Relaxed point defects in MoWS2Se2 (P-6m2)

Each is one defect in a periodic cell, named by the atoms that it adds and removes. Nearby atoms may have rearranged, and its site needn't be the most stable one. Unless it was free, the lattice is the bulk crystal's, which may come from another functional.

One interstitial H atom (HMo9S18Se18W9, charge -1), loosely relaxed in r2SCAN+rVV10:
55
Lattice="9.7083 0 0 4.8542 8.4076 0 0 0 12.7804" pbc="T T T"
Mo 6.454 7.503 0.043
Mo 9.701 7.489 0.007
Mo 12.953 7.498 0.038
S 1.638 0.988 1.528
S 4.859 0.965 1.519
S 8.089 0.975 1.539
S 9.711 3.745 1.532
S 3.278 3.781 1.496
S 6.435 3.771 1.496
S 8.097 6.538 1.538
S 11.312 6.541 1.536
S 4.844 6.763 1.735
H 4.809 7.902 2.558
Se 3.239 1.867 4.724
Se 6.475 1.867 4.723
Se 9.711 1.864 4.725
Se 4.857 4.669 4.725
Se 8.092 4.668 4.724
Se 11.329 4.667 4.723
Se 6.483 7.471 4.735
Se 9.71 7.47 4.724
Se 12.935 7.468 4.737
W 1.627 0.939 6.413
W 4.864 0.936 6.41
W 8.099 0.939 6.412
W 3.246 3.741 6.411
W 6.48 3.74 6.411
W 9.717 3.738 6.41
W 4.862 6.542 6.412
W 8.102 6.54 6.415
W 11.329 6.539 6.416
Se 3.241 1.866 8.097
Se 6.474 1.865 8.097
Se 9.711 1.865 8.098
Se 4.857 4.669 8.099
Se 8.094 4.666 8.097
Se 11.329 4.665 8.098
Se 6.475 7.47 8.098
Se 9.71 7.472 8.102
Se 12.945 7.47 8.098
S 1.615 0.932 11.244
S 4.86 0.932 11.232
S 8.1 0.929 11.248
S 3.2 3.734 11.202
S 6.51 3.722 11.202
S 9.709 3.746 11.234
S 8.082 6.549 11.266
S 4.858 6.566 11.272
S 11.324 6.553 11.264
Mo 4.864 4.63 12.647
Mo 3.239 1.887 12.756
Mo 6.477 1.882 12.753
Mo 9.712 1.886 12.775
Mo 8.091 4.659 12.777
Mo 11.319 4.666 12.776

One interstitial H atom (HMo9S18Se18W9, atomic moments summing to 0.8 μB), loosely relaxed in r2SCAN+rVV10:
55
Lattice="9.7083 0 0 4.8542 8.4076 0 0 0 12.7804" pbc="T T T"
Mo 8.091 4.686 0.002
Mo 11.32 4.687 0.001
Mo 6.477 7.507 0.018
Mo 9.706 7.49 0.004
Mo 12.933 7.508 0.017
S 1.63 0.975 1.528
S 4.857 0.962 1.525
S 8.085 0.973 1.533
S 3.249 3.76 1.511
S 6.466 3.755 1.515
S 9.71 3.751 1.533
S 8.099 6.554 1.539
S 11.318 6.553 1.539
S 4.85 6.684 1.637
H 4.842 7.644 2.627
Se 3.238 1.875 4.723
Se 6.473 1.875 4.722
Se 9.71 1.873 4.724
Se 4.855 4.677 4.721
Se 8.092 4.676 4.722
Se 11.327 4.675 4.722
Se 6.482 7.48 4.737
Se 9.709 7.478 4.724
Se 12.936 7.48 4.738
W 1.626 0.949 6.411
W 4.862 0.944 6.408
W 8.097 0.948 6.411
W 3.244 3.749 6.408
W 6.479 3.749 6.408
W 9.716 3.747 6.408
W 4.862 6.549 6.412
W 8.103 6.547 6.413
W 11.328 6.547 6.413
Se 3.24 1.874 8.093
Se 6.472 1.874 8.093
Se 9.71 1.873 8.096
Se 4.856 4.675 8.094
Se 8.092 4.673 8.094
Se 11.327 4.673 8.095
Se 6.475 7.478 8.095
Se 9.71 7.479 8.098
Se 12.945 7.478 8.095
S 1.616 0.945 11.239
S 4.857 0.945 11.238
S 8.095 0.945 11.24
S 3.211 3.74 11.214
S 6.5 3.735 11.213
S 9.708 3.757 11.242
S 4.856 6.555 11.28
S 8.089 6.56 11.255
S 11.328 6.559 11.253
Mo 4.858 4.625 12.703
Mo 3.233 1.885 12.766
Mo 6.476 1.883 12.764
Mo 9.708 1.886 12.773
